Relaxed structures from a DFT study of these cases:
- a layer of atomic N on the Ni/Si-terminated NiSi(111) surface; axes b < a < c, 5.2 N atoms/nm²
- subsurface interstitial N under the Ni/Si-terminated NiSi(111) surface; axes b < a < c
- inward diffusion of N at the Ni/Si-terminated NiSi(111) surface; axes b < a < c
- outward diffusion of N at the Ni/Si-terminated NiSi(111) surface; axes b < a < c
- the transition state for diffusion of N into the Ni/Si-terminated NiSi(111) surface; axes b < a < c

They can include metastable forms, forms that only their symmetry keeps from distorting, and reference structures, such as a clean host or a free molecule. Many lattices were held, and may come from another functional. Learned potentials proposed many of the starting structures, and made any amorphous part.

A slab (4 N, 36 Ni and 40 Si atoms), relaxed in rev-vdW-DF2 with the first 26 atoms held:
80
Lattice="10.154 0 0 -0.47 7.5943 0 0 0 24.3" pbc="T T F"
Si 8.977 0.833 5.5
Si 3.665 4.63 5.5
Ni 1.128 0.699 5.714
Ni 5.97 4.496 5.714
Si 5.958 2.223 5.849
Si 0.646 6.02 5.849
Si 3.379 1.497 5.925
Si 8.221 5.294 5.925
Ni 8.209 3.022 6.06
Ni 2.897 6.819 6.06
Si 0.36 2.887 6.274
Si 5.202 6.684 6.274
Ni 7.278 0.711 7.01
Ni 1.966 4.508 7.01
Ni 4.285 3.147 7.279
Ni 9.127 6.944 7.279
Si 1.049 0.97 8.015
Si 5.891 4.768 8.015
Ni 3.354 0.836 8.229
Ni 8.196 4.633 8.229
Si 5.605 1.635 8.44
Si 8.184 2.361 8.365
Si 0.293 5.432 8.44
Si 2.872 6.158 8.365
Ni 0.281 3.159 8.575
Ni 5.123 6.956 8.575
Si 2.592 3.035 8.783
Si 7.434 6.832 8.783
Ni 9.51 0.863 9.574
Ni 4.198 4.66 9.574
Ni 6.52 3.291 9.808
Ni 1.208 7.089 9.808
Si 3.273 1.14 10.513
Si 8.115 4.937 10.513
Ni 5.589 1.012 10.739
Ni 0.277 4.809 10.739
Si 0.234 2.554 10.865
Si 5.076 6.351 10.865
Si 7.811 1.776 11.041
Si 2.499 5.573 11.041
Ni 2.505 3.313 11.113
Ni 7.347 7.11 11.113
Si 4.811 3.155 11.317
Si 9.653 6.952 11.317
Ni 1.549 1.018 11.996
Ni 6.391 4.816 11.996
Ni 8.696 3.493 12.297
Ni 3.384 7.29 12.297
Si 5.52 1.285 13.076
Si 0.208 5.082 13.076
Si -0.115 1.966 13.345
Si 4.727 5.763 13.345
Si 2.46 2.644 13.41
Si 7.302 6.442 13.41
Ni 7.828 1.16 13.465
Ni 2.516 4.957 13.465
Ni 4.689 3.435 13.592
Ni 9.532 7.232 13.592
Si 6.992 3.356 13.789
Si 1.68 7.153 13.789
Ni 3.784 1.15 14.622
Ni 8.626 4.947 14.622
Ni 0.793 3.613 14.82
Ni 5.635 7.41 14.82
Ni -0.019 1.306 15.458
Ni 4.822 5.103 15.458
Si 2.047 2.034 15.995
Si 4.602 2.872 16.008
Si 6.889 5.831 15.995
Si 9.444 6.669 16.008
Si 3.79 7.05 16.05
Si 7.772 0.856 16.054
Si 9.102 3.252 16.05
Ni 6.708 3.622 16.053
Si 2.46 4.653 16.054
Ni 1.396 7.42 16.053
N 7.902 2.359 16.923
N 3.065 3.18 16.881
N 2.59 6.157 16.923
N 7.907 6.977 16.881

A slab (4 N, 36 Ni and 40 Si atoms), relaxed in rev-vdW-DF2 with the first 26 atoms held:
80
Lattice="10.154 0 0 -0.47 7.5943 0 0 0 24.3" pbc="T T F"
Si 8.977 0.833 5.5
Si 3.665 4.63 5.5
Ni 1.128 0.699 5.714
Ni 5.97 4.496 5.714
Si 5.958 2.223 5.849
Si 0.646 6.02 5.849
Si 3.379 1.497 5.925
Si 8.221 5.294 5.925
Ni 8.209 3.022 6.06
Ni 2.897 6.819 6.06
Si 0.36 2.887 6.274
Si 5.202 6.684 6.274
Ni 7.278 0.711 7.01
Ni 1.966 4.508 7.01
Ni 4.285 3.147 7.279
Ni 9.127 6.944 7.279
Si 1.049 0.97 8.015
Si 5.891 4.768 8.015
Ni 3.354 0.836 8.229
Ni 8.196 4.633 8.229
Si 5.605 1.635 8.44
Si 8.184 2.361 8.365
Si 0.293 5.432 8.44
Si 2.872 6.158 8.365
Ni 0.281 3.159 8.575
Ni 5.123 6.956 8.575
Si 2.588 3.022 8.734
Si 7.432 6.825 8.79
Ni 9.498 0.861 9.563
Ni 4.19 4.668 9.557
Ni 6.517 3.294 9.82
Ni 1.193 7.092 9.806
Si 3.269 1.117 10.514
Si 8.086 4.938 10.534
Ni 5.573 1.007 10.739
Ni 0.241 4.806 10.734
Si 0.228 2.533 10.873
Si 5.066 6.338 10.88
Si 7.8 1.765 11.045
Ni 2.463 3.32 11.001
Si 2.482 5.59 11.036
Ni 7.324 7.106 11.129
Si 4.773 3.177 11.296
Si 9.639 6.965 11.322
Ni 1.577 0.994 12.014
Ni 6.372 4.811 12.04
Ni 8.67 3.465 12.301
Ni 3.401 7.253 12.354
Si 5.533 1.354 13.027
Si 0.123 5.12 13.067
Si 10.022 1.903 13.318
Si 2.429 2.769 13.261
Ni 2.451 5.036 13.425
Si 4.674 5.656 13.412
Ni 7.783 1.198 13.55
Si 7.203 6.488 13.46
Ni 4.697 3.45 13.599
Ni 9.464 7.229 13.622
Si 7 3.411 13.885
Si 1.626 7.169 13.882
Ni 3.684 1.259 14.294
Ni 0.759 3.532 14.58
Ni 8.562 5.01 14.647
Ni 5.26 7.362 14.687
Ni 9.782 1.355 15.483
Ni 4.336 5.154 15.709
Si 7.504 1.112 15.958
Si 4.81 2.908 15.974
Si 2.045 5.138 16.045
Si 6.503 5.886 15.956
Si 9.021 6.733 16.085
Ni 1.021 7.223 16.063
Si 3.299 7.538 16.136
Si 1.696 2.01 16.244
Ni 7.107 3.785 16.191
Si 9.413 3.457 16.274
N 3.469 1.796 16.373
N 6.231 2.089 16.574
N 1.115 3.703 16.656
N 7.413 7.152 16.789

A slab (4 N, 36 Ni and 40 Si atoms), relaxed in rev-vdW-DF2 with the first 26 atoms held:
80
Lattice="10.154 0 0 -0.47 7.5943 0 0 0 24.3" pbc="T T F"
Si 8.977 0.833 5.5
Si 3.665 4.63 5.5
Ni 1.128 0.699 5.714
Ni 5.97 4.496 5.714
Si 5.958 2.223 5.849
Si 0.646 6.02 5.849
Si 3.379 1.497 5.925
Si 8.221 5.294 5.925
Ni 8.209 3.022 6.06
Ni 2.897 6.819 6.06
Si 0.36 2.887 6.274
Si 5.202 6.684 6.274
Ni 7.278 0.711 7.01
Ni 1.966 4.508 7.01
Ni 4.285 3.147 7.279
Ni 9.127 6.944 7.279
Si 1.049 0.97 8.015
Si 5.891 4.768 8.015
Ni 3.354 0.836 8.229
Ni 8.196 4.633 8.229
Si 5.605 1.635 8.44
Si 8.184 2.361 8.365
Si 0.293 5.432 8.44
Si 2.872 6.158 8.365
Ni 0.281 3.159 8.575
Ni 5.123 6.956 8.575
Si 2.589 3.026 8.767
Si 7.431 6.824 8.767
Ni 9.504 0.86 9.564
Ni 4.192 4.657 9.564
Ni 6.512 3.292 9.811
Ni 1.2 7.09 9.811
Si 3.27 1.136 10.516
Si 8.112 4.933 10.516
Ni 5.578 1.011 10.738
Ni 0.266 4.808 10.738
Si 0.229 2.54 10.874
Si 5.071 6.337 10.874
Si 7.807 1.774 11.025
Si 2.495 5.572 11.025
Ni 2.484 3.312 11.08
Ni 7.326 7.109 11.08
Si 4.791 3.167 11.322
Si 9.633 6.964 11.322
Ni 1.551 1.01 12
Ni 6.393 4.807 12
Ni 8.709 3.462 12.31
Ni 3.397 7.259 12.31
Si 5.466 1.318 13.052
Si 0.154 5.115 13.052
Si 10.005 1.869 13.37
Si 2.398 2.684 13.387
Si 4.693 5.666 13.37
Si 7.24 6.481 13.387
Ni 7.777 1.168 13.454
Ni 2.465 4.965 13.453
Ni 4.649 3.411 13.646
Ni 9.491 7.208 13.646
Si 6.964 3.344 13.766
Si 1.652 7.141 13.765
Ni 3.689 1.168 14.562
Ni 8.531 4.965 14.562
Ni 0.626 3.59 14.685
Ni 5.468 7.387 14.685
Ni 9.956 1.301 15.591
Ni 4.645 5.098 15.591
Si 1.931 2.125 15.917
Si 6.774 5.922 15.917
Si 4.605 2.769 16.043
Si 8.9 3.169 15.98
Ni 6.745 3.732 15.985
Si 9.447 6.566 16.043
Si 3.588 6.966 15.98
Ni 1.433 7.529 15.984
Si 7.513 1.029 16.077
Si 2.201 4.825 16.077
N 6.11 1.98 16.634
N 0.798 5.777 16.634
N 2.953 3.281 16.792
N 7.795 7.078 16.792

A slab (4 N, 36 Ni and 40 Si atoms), relaxed in rev-vdW-DF2 with the first 26 atoms held:
80
Lattice="10.154 0 0 -0.47 7.5943 0 0 0 24.3" pbc="T T F"
Si 8.977 0.833 5.5
Si 3.665 4.63 5.5
Ni 1.128 0.699 5.714
Ni 5.97 4.496 5.714
Si 5.958 2.223 5.849
Si 0.646 6.02 5.849
Si 3.379 1.497 5.925
Si 8.221 5.294 5.925
Ni 8.209 3.022 6.06
Ni 2.897 6.819 6.06
Si 0.36 2.887 6.274
Si 5.202 6.684 6.274
Ni 7.278 0.711 7.01
Ni 1.966 4.508 7.01
Ni 4.285 3.147 7.279
Ni 9.127 6.944 7.279
Si 1.049 0.97 8.015
Si 5.891 4.768 8.015
Ni 3.354 0.836 8.229
Ni 8.196 4.633 8.229
Si 5.605 1.635 8.44
Si 8.184 2.361 8.365
Si 0.293 5.432 8.44
Si 2.872 6.158 8.365
Ni 0.281 3.159 8.575
Ni 5.123 6.956 8.575
Si 2.585 3.015 8.743
Si 7.43 6.825 8.778
Ni 4.19 4.651 9.548
Ni 9.498 0.861 9.566
Ni 6.508 3.292 9.825
Ni 1.186 7.104 9.812
Si 3.249 1.123 10.525
Si 8.085 4.952 10.52
Ni 5.552 0.992 10.736
Ni 0.247 4.814 10.707
Si 0.219 2.532 10.898
Si 5.088 6.302 10.883
Si 7.795 1.769 11.025
Ni 2.456 3.303 11.027
Si 2.5 5.582 10.968
Ni 7.311 7.116 11.104
Si 4.781 3.179 11.323
Si 9.633 7 11.344
Ni 1.573 1.035 12.086
Ni 6.403 4.787 12.064
Ni 8.683 3.468 12.255
Ni 3.42 7.228 12.318
Si 5.525 1.3 13.029
Si 0.116 5.147 12.998
Si 2.422 2.787 13.315
Ni 2.456 5.024 13.268
Si 4.688 5.612 13.434
Si 7.214 6.51 13.423
Ni 7.778 1.184 13.477
Si 10.019 1.975 13.454
Ni 4.719 3.397 13.673
Ni 9.494 7.285 13.678
Si 1.652 7.143 13.814
Si 7.052 3.35 13.896
Ni 3.668 1.21 14.294
Ni 8.546 4.959 14.465
Ni 0.844 3.73 14.674
Ni 5.288 7.313 14.73
Ni 9 2.504 15.462
Ni 0.685 6.067 15.598
Ni 4.638 4.996 15.8
Si 3.109 7.235 15.939
Si 7.22 1.147 15.955
Si 4.644 2.691 16.005
Si 2.447 4.695 15.996
Si 6.793 6.004 15.97
Si 1.666 2.254 16.193
Ni 7.023 3.809 16.167
Si 9.323 7.581 16.167
N 3.265 1.484 16.348
Si 9.312 4.53 16.575
N 0.248 1.496 16.686
N 7.649 7.383 16.701
N 6.077 2.145 16.761

A slab (4 N, 36 Ni and 40 Si atoms), relaxed in rev-vdW-DF2 with the first 26 atoms held:
80
Lattice="10.154 0 0 -0.47 7.5943 0 0 0 24.3" pbc="T T F"
Si 8.977 0.833 5.5
Si 3.665 4.63 5.5
Ni 1.128 0.699 5.714
Ni 5.97 4.496 5.714
Si 5.958 2.223 5.849
Si 0.646 6.02 5.849
Si 3.379 1.497 5.925
Si 8.221 5.294 5.925
Ni 8.209 3.022 6.06
Ni 2.897 6.819 6.06
Si 0.36 2.887 6.274
Si 5.202 6.684 6.274
Ni 7.278 0.711 7.01
Ni 1.966 4.508 7.01
Ni 4.285 3.147 7.279
Ni 9.127 6.944 7.279
Si 1.049 0.97 8.015
Si 5.891 4.768 8.015
Ni 3.354 0.836 8.229
Ni 8.196 4.633 8.229
Si 5.605 1.635 8.44
Si 8.184 2.361 8.365
Si 0.293 5.432 8.44
Si 2.872 6.158 8.365
Ni 0.281 3.159 8.575
Ni 5.123 6.956 8.575
Si 2.588 3.022 8.759
Si 7.43 6.828 8.792
Ni 9.501 0.859 9.568
Ni 4.194 4.654 9.55
Ni 6.518 3.283 9.825
Ni 1.182 7.093 9.797
Si 3.259 1.132 10.515
Si 8.096 4.953 10.516
Ni 0.257 4.809 10.731
Ni 5.573 1.009 10.762
Si 0.218 2.544 10.869
Si 5.086 6.331 10.863
Si 7.797 1.747 11.047
Si 2.502 5.592 10.974
Ni 2.48 3.32 11.057
Ni 7.327 7.094 11.143
Si 4.787 3.172 11.317
Si 9.636 6.963 11.339
Ni 1.536 1.006 11.99
Ni 6.389 4.799 12.025
Ni 8.657 3.473 12.25
Ni 3.405 7.258 12.294
Si 5.521 1.329 13.073
Si 0.137 5.068 13.059
Si 2.374 2.707 13.348
Ni 2.452 4.959 13.288
Si 4.686 5.661 13.346
Si 9.997 1.945 13.353
Si 7.169 6.481 13.521
Ni 7.783 1.192 13.579
Ni 4.671 3.434 13.629
Ni 9.494 7.241 13.641
Si 1.668 7.126 13.773
Si 7.021 3.433 13.854
Ni 3.666 1.203 14.378
Ni 8.602 5.033 14.558
Ni 5.276 7.331 14.689
Ni 0.721 3.563 14.786
Ni 9.768 1.402 15.561
Ni 4.323 5.016 15.583
Si 2.025 5.136 15.68
Si 1.835 1.899 15.833
Ni 0.987 7.207 15.929
Si 7.495 1.192 15.995
Si 4.794 2.817 15.968
Si 8.991 3.411 16.105
Ni 6.827 4.03 16.076
Si 8.92 6.76 16.065
Si 3.587 0.02 16.426
N 3.472 1.811 16.588
N 6.253 2.19 16.608
Si 6.177 6.077 16.594
N 4.577 6.756 16.586
N 7.406 7.276 16.891

A slab (4 N, 36 Ni and 40 Si atoms), relaxed in rev-vdW-DF2 with the first 26 atoms held:
80
Lattice="10.154 0 0 -0.47 7.5943 0 0 0 24.3" pbc="T T F"
Si 8.977 0.833 5.5
Si 3.665 4.63 5.5
Ni 1.128 0.699 5.714
Ni 5.97 4.496 5.714
Si 5.958 2.223 5.849
Si 0.646 6.02 5.849
Si 3.379 1.497 5.925
Si 8.221 5.294 5.925
Ni 8.209 3.022 6.06
Ni 2.897 6.819 6.06
Si 0.36 2.887 6.274
Si 5.202 6.684 6.274
Ni 7.278 0.711 7.01
Ni 1.966 4.508 7.01
Ni 4.285 3.147 7.279
Ni 9.127 6.944 7.279
Si 1.049 0.97 8.015
Si 5.891 4.768 8.015
Ni 3.354 0.836 8.229
Ni 8.196 4.633 8.229
Si 5.605 1.635 8.44
Si 8.184 2.361 8.365
Si 0.293 5.432 8.44
Si 2.872 6.158 8.365
Ni 0.281 3.159 8.575
Ni 5.123 6.956 8.575
Si 2.588 3.021 8.771
Si 7.429 6.818 8.76
Ni 9.5 0.859 9.554
Ni 4.191 4.655 9.565
Ni 6.509 3.295 9.819
Ni 1.194 7.099 9.81
Si 3.248 1.122 10.537
Si 8.107 4.945 10.509
Ni 5.55 1.005 10.739
Ni 0.264 4.804 10.704
Si 0.227 2.525 10.887
Si 5.093 6.322 10.876
Si 7.794 1.773 11.022
Si 2.504 5.583 10.994
Ni 2.475 3.293 11.076
Ni 7.319 7.117 11.065
Si 4.795 3.188 11.343
Si 9.634 6.992 11.33
Ni 6.433 4.807 12.049
Ni 1.56 1.005 12.069
Ni 8.69 3.462 12.258
Ni 3.409 7.253 12.351
Si 0.146 5.161 12.979
Si 5.47 1.348 13.051
Ni 2.492 4.998 13.292
Ni 7.778 1.218 13.45
Si 10.018 1.963 13.426
Si 2.433 2.69 13.403
Si 4.718 5.656 13.362
Si 7.295 6.536 13.368
Ni 4.687 3.422 13.693
Ni 9.544 7.28 13.677
Si 7.033 3.37 13.89
Si 1.691 7.163 13.902
Ni 8.557 4.958 14.433
Ni 3.673 1.154 14.605
Ni 0.806 3.715 14.62
Ni 5.482 7.387 14.625
Ni 9.066 2.484 15.491
Ni 4.884 5.144 15.594
Ni 0.588 5.906 15.564
Si 1.927 2.094 15.903
Si 6.965 6.05 15.943
Si 3.583 6.962 15.942
Si 7.245 1.218 15.991
Si 4.638 2.894 16.047
Si 2.521 4.73 15.965
Si 9.91 0.016 16.181
Ni 7.042 3.806 16.173
N 0.452 1.521 16.577
Si 9.282 4.468 16.593
N 7.744 7.458 16.7
N 6.021 2.161 16.768
N 3.008 3.203 16.793

A slab (4 N, 36 Ni and 40 Si atoms), relaxed in rev-vdW-DF2 with the first 26 atoms held:
80
Lattice="10.154 0 0 -0.47 7.5943 0 0 0 24.3" pbc="T T F"
Si 8.977 0.833 5.5
Si 3.665 4.63 5.5
Ni 1.128 0.699 5.714
Ni 5.97 4.496 5.714
Si 5.958 2.223 5.849
Si 0.646 6.02 5.849
Si 3.379 1.497 5.925
Si 8.221 5.294 5.925
Ni 8.209 3.022 6.06
Ni 2.897 6.819 6.06
Si 0.36 2.887 6.274
Si 5.202 6.684 6.274
Ni 7.278 0.711 7.01
Ni 1.966 4.508 7.01
Ni 4.285 3.147 7.279
Ni 9.127 6.944 7.279
Si 1.049 0.97 8.015
Si 5.891 4.768 8.015
Ni 3.354 0.836 8.229
Ni 8.196 4.633 8.229
Si 5.605 1.635 8.44
Si 8.184 2.361 8.365
Si 0.293 5.432 8.44
Si 2.872 6.158 8.365
Ni 0.281 3.159 8.575
Ni 5.123 6.956 8.575
Si 2.586 3.021 8.772
Si 7.43 6.823 8.772
Ni 9.506 0.863 9.55
Ni 4.186 4.649 9.558
Ni 6.493 3.295 9.817
Ni 1.191 7.088 9.806
Si 3.26 1.114 10.524
Si 8.096 4.951 10.512
Ni 0.257 4.819 10.728
Ni 5.557 0.999 10.763
Si 0.22 2.544 10.879
Si 5.09 6.306 10.876
Si 7.818 1.804 10.967
Si 2.499 5.572 11.022
Ni 2.478 3.291 11.084
Ni 7.321 7.124 11.076
Si 4.792 3.175 11.345
Si 9.635 7 11.336
Ni 1.551 1.031 12.01
Ni 6.419 4.801 12.047
Ni 8.733 3.506 12.263
Ni 3.427 7.249 12.32
Si 0.156 5.178 13.023
Si 5.486 1.277 13.107
Ni 7.834 1.163 13.197
Si 2.469 2.692 13.389
Ni 2.5 5.03 13.384
Si 4.724 5.631 13.383
Si 7.247 6.537 13.409
Si 10.02 1.978 13.48
Ni 4.753 3.392 13.678
Ni 9.549 7.327 13.669
Si 1.694 7.298 13.807
Si 7.078 3.365 13.888
Ni 8.59 5.035 14.519
Ni 0.798 3.688 14.63
Ni 3.71 1.264 14.746
Ni 5.316 7.3 14.757
N 7.767 2.184 15.036
Ni 0.757 6.003 15.52
Ni 4.662 5.071 15.713
Si 3.162 6.859 15.809
Si 6.902 6.12 15.939
Si 1.995 2.139 15.974
Ni 9.314 2.646 16.034
Si 2.465 4.543 16.018
Si 9.93 0.064 16.085
Si 6.937 1.099 16.15
Si 4.784 2.871 16.094
Ni 7.144 3.923 16.227
N 7.769 7.534 16.639
N 0.562 1.506 16.679
Si 9.379 4.747 16.73
N 6.071 2.299 17.062

A slab (4 N, 36 Ni and 40 Si atoms), relaxed in rev-vdW-DF2 with the first 26 atoms held:
80
Lattice="10.154 0 0 -0.47 7.5943 0 0 0 24.3" pbc="T T F"
Si 8.977 0.833 5.5
Si 3.665 4.63 5.5
Ni 1.128 0.699 5.714
Ni 5.97 4.496 5.714
Si 5.958 2.223 5.849
Si 0.646 6.02 5.849
Si 3.379 1.497 5.925
Si 8.221 5.294 5.925
Ni 8.209 3.022 6.06
Ni 2.897 6.819 6.06
Si 0.36 2.887 6.274
Si 5.202 6.684 6.274
Ni 7.278 0.711 7.01
Ni 1.966 4.508 7.01
Ni 4.285 3.147 7.279
Ni 9.127 6.944 7.279
Si 1.049 0.97 8.015
Si 5.891 4.768 8.015
Ni 3.354 0.836 8.229
Ni 8.196 4.633 8.229
Si 5.605 1.635 8.44
Si 8.184 2.361 8.365
Si 0.293 5.432 8.44
Si 2.872 6.158 8.365
Ni 0.281 3.159 8.575
Ni 5.123 6.956 8.575
Si 2.591 3.015 8.77
Si 7.423 6.812 8.763
Ni 9.501 0.848 9.526
Ni 4.186 4.656 9.574
Ni 6.47 3.301 9.816
Ni 1.196 7.09 9.804
Si 3.294 1.093 10.536
Si 8.054 4.971 10.515
Ni 0.24 4.806 10.698
Si 0.239 2.531 10.831
Ni 5.575 0.989 10.883
Si 7.818 1.798 10.883
Si 5.062 6.308 10.925
Si 2.483 5.561 11.02
Ni 2.485 3.282 11.069
Ni 7.296 7.125 11.076
Si 9.614 6.982 11.297
Si 4.793 3.183 11.359
Ni 1.556 0.993 11.993
Ni 6.388 4.869 12.141
Ni 8.695 3.508 12.194
Ni 3.389 7.191 12.409
Si 0.063 5.161 12.982
Ni 7.92 1.318 13.102
Si 5.38 1.152 13.273
Si -0.091 1.955 13.304
Si 2.404 2.661 13.374
Ni 2.404 4.963 13.366
Si 7.232 6.617 13.42
Si 4.625 5.509 13.507
Ni 9.461 7.279 13.623
Ni 4.687 3.27 13.703
Si 7.039 3.328 13.82
Si 1.577 7.181 13.829
N 6.681 0.372 14.32
Ni 8.435 4.979 14.463
Ni 0.685 3.668 14.571
Ni 3.457 1.158 14.754
Ni 4.745 7.011 15.135
Ni 9.059 2.279 15.38
Ni 0.595 5.878 15.54
Ni 4.469 4.771 15.841
Si 7.281 1.057 15.936
Si 1.665 2.002 15.925
Si 4.727 2.583 15.995
Si 2.719 6.758 16.047
Si 9.252 7.453 16.048
Ni 7.053 3.609 16.113
Si 2.287 4.348 16.07
Si 6.65 5.787 16.061
Si 9.258 4.304 16.525
N 0.248 1.334 16.612
N 7.567 7.213 16.604
N 6.085 1.924 16.775

A slab (4 N, 36 Ni and 40 Si atoms), relaxed in rev-vdW-DF2 with the first 26 atoms held:
80
Lattice="10.154 0 0 -0.47 7.5943 0 0 0 24.3" pbc="T T F"
Si 8.977 0.833 5.5
Si 3.665 4.63 5.5
Ni 1.128 0.699 5.714
Ni 5.97 4.496 5.714
Si 5.958 2.223 5.849
Si 0.646 6.02 5.849
Si 3.379 1.497 5.925
Si 8.221 5.294 5.925
Ni 8.209 3.022 6.06
Ni 2.897 6.819 6.06
Si 0.36 2.887 6.274
Si 5.202 6.684 6.274
Ni 7.278 0.711 7.01
Ni 1.966 4.508 7.01
Ni 4.285 3.147 7.279
Ni 9.127 6.944 7.279
Si 1.049 0.97 8.015
Si 5.891 4.768 8.015
Ni 3.354 0.836 8.229
Ni 8.196 4.633 8.229
Si 5.605 1.635 8.44
Si 8.184 2.361 8.365
Si 0.293 5.432 8.44
Si 2.872 6.158 8.365
Ni 0.281 3.159 8.575
Ni 5.123 6.956 8.575
Si 2.591 3.029 8.775
Si 7.429 6.821 8.771
Ni 9.499 0.864 9.551
Ni 4.191 4.662 9.572
Ni 6.509 3.289 9.813
Ni 1.21 7.093 9.8
Si 3.262 1.134 10.526
Si 8.115 4.923 10.525
Ni 5.56 1.018 10.749
Ni 0.277 4.798 10.727
Si 0.216 2.531 10.859
Si 5.09 6.338 10.881
Si 2.509 5.588 11.028
Si 7.796 1.787 11.059
Ni 2.483 3.304 11.094
Ni 7.331 7.127 11.079
Si 4.795 3.18 11.33
Si 9.639 6.957 11.262
Ni 1.554 1.023 12.029
Ni 6.404 4.802 12.02
Ni 8.724 3.457 12.321
Ni 3.427 7.277 12.331
Si 0.191 5.113 13.039
Si 5.494 1.346 13.089
Si 0.057 2.078 13.428
Si 2.473 2.714 13.414
Ni 2.526 5.036 13.385
Si 4.74 5.712 13.428
Si 7.179 6.527 13.375
Ni 7.743 1.213 13.467
Ni 9.54 7.193 13.491
Ni 4.704 3.465 13.661
Si 1.69 7.24 13.824
Si 6.991 3.495 13.888
Ni 8.552 5.111 14.488
N 9.492 1.077 14.672
Ni 3.739 1.278 14.669
Ni 0.854 3.732 14.774
Ni 5.452 7.412 14.767
Ni 8.705 2.745 15.19
Ni 0.729 6.028 15.586
Ni 4.729 5.175 15.747
Si 3.211 6.917 15.78
Si 4.783 2.918 16.003
Si 2.544 4.6 16.017
Si 6.963 6.225 16.047
Si 7.194 1.242 16.116
Si 2.102 2.112 16.068
Si 10.002 0.235 16.193
Ni 7.029 4.023 16.252
Si 9.36 4.494 16.548
N 8.313 0 16.787
N 0.931 1.314 16.937
N 6.132 2.352 16.911

A slab (4 N, 36 Ni and 40 Si atoms), relaxed in rev-vdW-DF2 with the first 26 atoms held:
80
Lattice="10.154 0 0 -0.47 7.5943 0 0 0 24.3" pbc="T T F"
Si 8.977 0.833 5.5
Si 3.665 4.63 5.5
Ni 1.128 0.699 5.714
Ni 5.97 4.496 5.714
Si 5.958 2.223 5.849
Si 0.646 6.02 5.849
Si 3.379 1.497 5.925
Si 8.221 5.294 5.925
Ni 8.209 3.022 6.06
Ni 2.897 6.819 6.06
Si 0.36 2.887 6.274
Si 5.202 6.684 6.274
Ni 7.278 0.711 7.01
Ni 1.966 4.508 7.01
Ni 4.285 3.147 7.279
Ni 9.127 6.944 7.279
Si 1.049 0.97 8.015
Si 5.891 4.768 8.015
Ni 3.354 0.836 8.229
Ni 8.196 4.633 8.229
Si 5.605 1.635 8.44
Si 8.184 2.361 8.365
Si 0.293 5.432 8.44
Si 2.872 6.158 8.365
Ni 0.281 3.159 8.575
Ni 5.123 6.956 8.575
Si 2.595 3.032 8.752
Si 7.427 6.815 8.774
Ni 9.486 0.842 9.543
Ni 4.195 4.687 9.623
Ni 6.517 3.291 9.842
Ni 1.202 7.118 9.777
Si 3.304 1.137 10.535
Si 8.119 4.947 10.507
Ni 0.206 4.807 10.645
Ni 5.595 1.039 10.795
Si 0.209 2.481 10.859
Si 5.164 6.342 10.927
Ni 2.466 3.25 11.025
Si 2.659 5.851 10.982
Si 7.817 1.786 11.077
Ni 7.358 7.127 11.103
Si 9.661 7.008 11.331
Si 4.812 3.201 11.388
Ni 1.619 1.023 12.051
N 1.789 4.807 12.066
Ni 6.503 4.818 12.083
Ni 8.784 3.483 12.266
Ni 3.588 7.353 12.462
Si 0.283 5.131 13.002
Si 5.646 1.359 13.168
Si 0.003 2.008 13.446
Si 2.62 2.762 13.389
Si 7.408 6.538 13.435
Si 4.895 5.689 13.462
Ni 7.94 1.225 13.563
Ni 4.824 3.445 13.712
Ni 9.699 7.275 13.658
Si 7.164 3.392 13.91
Ni 2.736 5.224 13.925
Si 1.8 7.435 13.939
Ni 8.722 4.952 14.471
Ni 0.96 3.695 14.685
Ni 3.831 1.292 14.811
Ni 5.568 7.363 14.794
Ni 0.871 5.959 15.54
Ni 9.29 2.416 15.566
Ni 4.879 5.069 15.821
Si 3.366 6.819 15.776
Si 2.035 2.124 15.989
Si 5.042 2.819 16.028
Si 7.061 5.999 16.017
Si 7.513 1.126 16.059
Ni 7.304 3.793 16.203
Si 2.607 4.537 16.229
Si 9.628 7.548 16.198
Si 9.542 4.474 16.575
N 0.601 1.468 16.659
N 7.954 7.344 16.763
N 6.377 2.143 16.87

A slab (4 N, 36 Ni and 40 Si atoms), relaxed in rev-vdW-DF2 with the first 26 atoms held:
80
Lattice="10.154 0 0 -0.47 7.5943 0 0 0 24.3" pbc="T T F"
Si 8.977 0.833 5.5
Si 3.665 4.63 5.5
Ni 1.128 0.699 5.714
Ni 5.97 4.496 5.714
Si 5.958 2.223 5.849
Si 0.646 6.02 5.849
Si 3.379 1.497 5.925
Si 8.221 5.294 5.925
Ni 8.209 3.022 6.06
Ni 2.897 6.819 6.06
Si 0.36 2.887 6.274
Si 5.202 6.684 6.274
Ni 7.278 0.711 7.01
Ni 1.966 4.508 7.01
Ni 4.285 3.147 7.279
Ni 9.127 6.944 7.279
Si 1.049 0.97 8.015
Si 5.891 4.768 8.015
Ni 3.354 0.836 8.229
Ni 8.196 4.633 8.229
Si 5.605 1.635 8.44
Si 8.184 2.361 8.365
Si 0.293 5.432 8.44
Si 2.872 6.158 8.365
Ni 0.281 3.159 8.575
Ni 5.123 6.956 8.575
Si 2.571 2.972 8.714
Si 7.446 6.834 8.782
Ni 4.188 4.568 9.461
Ni 9.481 0.876 9.573
Ni 6.497 3.319 9.839
Ni 1.194 7.104 9.808
Si 8.117 4.977 10.527
Si 3.238 1.101 10.576
Si 5.229 6.266 10.734
Ni 5.557 1.079 10.778
Ni 0.28 4.859 10.781
Si 2.487 5.467 10.829
Si 0.175 2.572 10.894
Ni 2.429 3.24 10.98
Si 7.786 1.83 11.07
Ni 7.309 7.163 11.137
Si 4.754 3.211 11.367
Si 9.641 7.032 11.358
N 3.795 6.133 11.807
Ni 1.502 1.105 12.075
Ni 6.474 4.832 12.111
Ni 8.718 3.537 12.288
Ni 3.806 0.116 12.736
Si 0.212 5.277 13.071
Si 5.508 1.478 13.184
Si 2.428 2.977 13.332
Si 4.624 5.684 13.366
Si 7.154 6.587 13.443
Ni 7.767 1.253 13.503
Si 9.997 2.027 13.451
Ni 4.672 3.505 13.742
Ni 9.432 7.355 13.697
Si 7.046 3.406 13.917
Si 1.506 7.476 14.018
Ni 2.457 5.283 14.097
Ni 8.503 5.041 14.455
Ni 0.685 3.761 14.656
Ni 5.294 7.392 14.716
Ni 3.537 1.434 14.833
Ni 9.005 2.464 15.517
Ni 0.595 6.029 15.66
Ni 4.58 5.144 15.811
Si 3.137 6.935 15.789
Si 7.212 1.165 16.032
Si 1.716 2.223 16.009
Si 6.779 6.065 15.98
Si 4.776 2.905 16.056
Ni 7.045 3.872 16.191
Si 9.807 0.018 16.27
Si 2.307 4.594 16.351
Si 9.288 4.502 16.552
N 0.29 1.546 16.692
N 7.65 7.405 16.769
N 6.128 2.222 16.86
